Relaxed structures: P63/mmc Ti(0001) on Pm-3m AuZn(110)

13 cells of Ti(0001) on 7 of AuZn(110), with [5-4-10] along [1-1-2]; the film is strained by +2.0% and −1.0% in the plane and −0.3% along its normal. The learned potential PET-MAD placed the film on the substrate, for up to three pairs of terminations. DFT then relaxed up to 6 Å on each side of the interface, with the rest of the substrate held and the rest of the film rigid, and the same atoms of each slab alone.

The interface (Au42Ti65Zn42), relaxed in r2SCAN+rVV10:
149
Lattice="-6.2797 4.4404 0 -9.4196 -8.8809 0 0 0 35.84" pbc="T T F"
Zn -14.132 -4.442 6.692
Zn -10.992 -4.442 6.692
Zn -7.852 -4.442 6.692
Zn -4.712 -4.442 6.692
Zn -7.852 -0.002 6.692
Zn -4.712 -0.002 6.692
Zn -1.572 -0.002 6.692
Au -9.423 -6.664 6.782
Au -12.563 -2.224 6.782
Au -9.423 -2.224 6.782
Au -6.284 -2.224 6.782
Au -3.144 -2.224 6.782
Au -6.284 2.216 6.782
Au -3.144 2.216 6.782
Zn -10.992 -6.66 8.964
Zn -7.852 -6.66 8.964
Au -12.56 -4.443 8.998
Au -9.42 -4.443 8.998
Au -6.28 -4.443 8.998
Zn -10.992 -2.22 8.964
Zn -7.852 -2.22 8.964
Zn -4.712 -2.22 8.964
Au -9.42 -0.002 8.998
Au -6.28 -0.002 8.998
Au -3.14 -0.002 8.998
Zn -7.852 2.22 8.964
Zn -4.712 2.22 8.964
Au -6.28 4.438 8.998
Au -9.42 -6.661 11.182
Zn -14.129 -4.44 11.182
Zn -10.989 -4.44 11.182
Zn -7.85 -4.44 11.182
Zn -4.71 -4.44 11.182
Au -12.559 -2.22 11.182
Au -9.42 -2.22 11.182
Au -6.28 -2.22 11.182
Au -3.14 -2.22 11.182
Zn -7.85 0 11.182
Zn -4.71 0 11.182
Zn -1.57 0 11.182
Au -6.28 2.22 11.182
Au -3.14 2.22 11.182
Zn -10.988 -6.669 13.438
Zn -7.857 -6.654 13.409
Au -12.57 -4.453 13.378
Au -9.443 -4.439 13.371
Au -6.295 -4.412 13.382
Zn -11.011 -2.197 13.393
Zn -7.867 -2.194 13.387
Zn -4.696 -2.202 13.418
Au -9.41 0.037 13.391
Au -6.255 0.02 13.398
Au -3.113 0 13.41
Au -6.267 4.431 13.394
Zn -7.811 2.225 13.461
Zn -4.689 2.212 13.473
Zn -14.084 -4.515 15.636
Zn -10.993 -4.497 15.593
Zn -7.894 -4.479 15.567
Zn -4.739 -4.458 15.568
Au -12.575 -2.26 15.631
Au -9.454 -2.241 15.589
Au -6.318 -2.244 15.594
Zn -7.843 -0.013 15.604
Zn -4.679 -0.042 15.649
Au -9.393 -6.734 15.677
Au -3.123 -2.245 15.676
Zn -1.508 -0.07 15.669
Au -3.074 2.147 15.755
Au -6.219 2.17 15.787
Au -6.368 -4.403 17.826
Zn -4.794 -2.302 17.819
Zn -11.033 -2.158 17.832
Zn -7.93 -2.2 17.817
Au -9.498 -0.03 17.833
Zn -10.85 -6.701 17.91
Zn -7.824 -6.629 17.865
Au -12.484 -4.417 17.91
Au -9.442 -4.354 17.857
Au -3.078 -0.156 17.919
Au -6.293 -0.126 17.881
Zn -7.855 2.079 17.916
Zn -4.575 2.107 17.949
Au -6.153 4.349 17.953
Ti -7.838 -4.681 20.111
Ti -4.832 -4.397 20.098
Ti -12.455 -2.562 20.13
Ti -9.47 -2.29 20.123
Ti -6.473 -2.032 20.129
Ti -8.135 0.345 20.144
Ti -9.104 -7.311 20.168
Ti -13.684 -5.303 20.216
Ti -10.792 -4.981 20.153
Ti -3.577 -1.728 20.168
Ti -5.319 0.781 20.224
Ti -2.54 1.21 20.199
Ti -7.085 3.178 20.252
Ti -6.241 -5.345 22.342
Ti -10.845 -3.294 22.341
Ti -7.918 -2.978 22.343
Ti -12.037 -6.04 22.399
Ti -9.154 -5.673 22.364
Ti -13.738 -3.627 22.365
Ti -4.993 -2.685 22.384
Ti -9.601 -0.606 22.355
Ti -6.675 -0.326 22.384
Ti -3.758 0.005 22.379
Ti -0.901 0.439 22.394
Ti -8.361 2.058 22.412
Ti -5.471 2.453 22.428
Ti -9.002 -7.404 24.695
Ti -13.591 -5.354 24.695
Ti -10.693 -5.013 24.695
Ti -7.794 -4.671 24.695
Ti -4.896 -4.33 24.695
Ti -12.383 -2.622 24.695
Ti -9.485 -2.28 24.695
Ti -6.587 -1.938 24.695
Ti -3.688 -1.597 24.695
Ti -8.277 0.453 24.695
Ti -5.379 0.794 24.695
Ti -2.481 1.136 24.695
Ti -7.07 3.185 24.695
Ti -12.018 -6.069 27.045
Ti -9.12 -5.728 27.045
Ti -6.222 -5.386 27.045
Ti -13.709 -3.678 27.045
Ti -10.811 -3.337 27.045
Ti -7.912 -2.995 27.045
Ti -5.014 -2.654 27.045
Ti -9.603 -0.604 27.045
Ti -6.705 -0.263 27.045
Ti -3.807 0.079 27.045
Ti -0.908 0.42 27.045
Ti -8.396 2.128 27.045
Ti -5.497 2.47 27.045
Ti -8.994 -7.413 29.209
Ti -13.583 -5.363 29.209
Ti -10.685 -5.022 29.209
Ti -7.787 -4.68 29.209
Ti -4.888 -4.338 29.209
Ti -12.376 -2.631 29.209
Ti -9.477 -2.289 29.209
Ti -6.579 -1.948 29.209
Ti -3.681 -1.606 29.209
Ti -8.27 0.443 29.209
Ti -5.371 0.785 29.209
Ti -2.473 1.127 29.209
Ti -7.062 3.176 29.209

The strained slab of P63/mmc Ti(0001) alone (Ti65), relaxed in r2SCAN+rVV10:
65
Lattice="-6.2797 4.4404 0 -9.4196 -8.8809 0 0 0 22.4" pbc="T T F"
Ti -8.956 -7.398 6.711
Ti -13.546 -5.349 6.711
Ti -10.648 -5.008 6.713
Ti -7.749 -4.667 6.712
Ti -4.852 -4.326 6.711
Ti -12.337 -2.616 6.711
Ti -9.44 -2.275 6.712
Ti -6.543 -1.933 6.709
Ti -3.642 -1.591 6.711
Ti -8.232 0.458 6.711
Ti -5.333 0.799 6.714
Ti -2.436 1.139 6.71
Ti -7.025 3.189 6.712
Ti -11.992 -6.074 8.857
Ti -9.092 -5.732 8.858
Ti -6.194 -5.391 8.858
Ti -13.681 -3.683 8.856
Ti -10.783 -3.341 8.858
Ti -7.884 -2.999 8.857
Ti -4.987 -2.657 8.855
Ti -9.576 -0.607 8.857
Ti -6.678 -0.268 8.857
Ti -3.777 0.074 8.859
Ti -0.881 0.418 8.856
Ti -8.367 2.123 8.858
Ti -5.47 2.467 8.858
Ti -8.981 -7.401 11.203
Ti -13.57 -5.351 11.203
Ti -10.671 -5.01 11.203
Ti -7.773 -4.668 11.203
Ti -4.875 -4.327 11.203
Ti -12.362 -2.619 11.203
Ti -9.464 -2.277 11.203
Ti -6.566 -1.935 11.203
Ti -3.667 -1.594 11.203
Ti -8.256 0.455 11.203
Ti -5.358 0.797 11.203
Ti -2.459 1.139 11.203
Ti -7.049 3.188 11.203
Ti -11.997 -6.066 13.554
Ti -9.099 -5.725 13.554
Ti -6.201 -5.383 13.554
Ti -13.688 -3.675 13.554
Ti -10.79 -3.334 13.554
Ti -7.891 -2.992 13.554
Ti -4.993 -2.651 13.554
Ti -9.582 -0.601 13.554
Ti -6.684 -0.26 13.554
Ti -3.785 0.082 13.554
Ti -0.887 0.423 13.554
Ti -8.374 2.131 13.554
Ti -5.476 2.473 13.554
Ti -8.973 -7.41 15.717
Ti -13.562 -5.36 15.717
Ti -10.664 -5.019 15.717
Ti -7.766 -4.677 15.717
Ti -4.867 -4.335 15.717
Ti -12.355 -2.628 15.717
Ti -9.456 -2.286 15.717
Ti -6.558 -1.944 15.717
Ti -3.66 -1.603 15.717
Ti -8.249 0.447 15.717
Ti -5.35 0.788 15.717
Ti -2.452 1.13 15.717
Ti -7.041 3.179 15.717
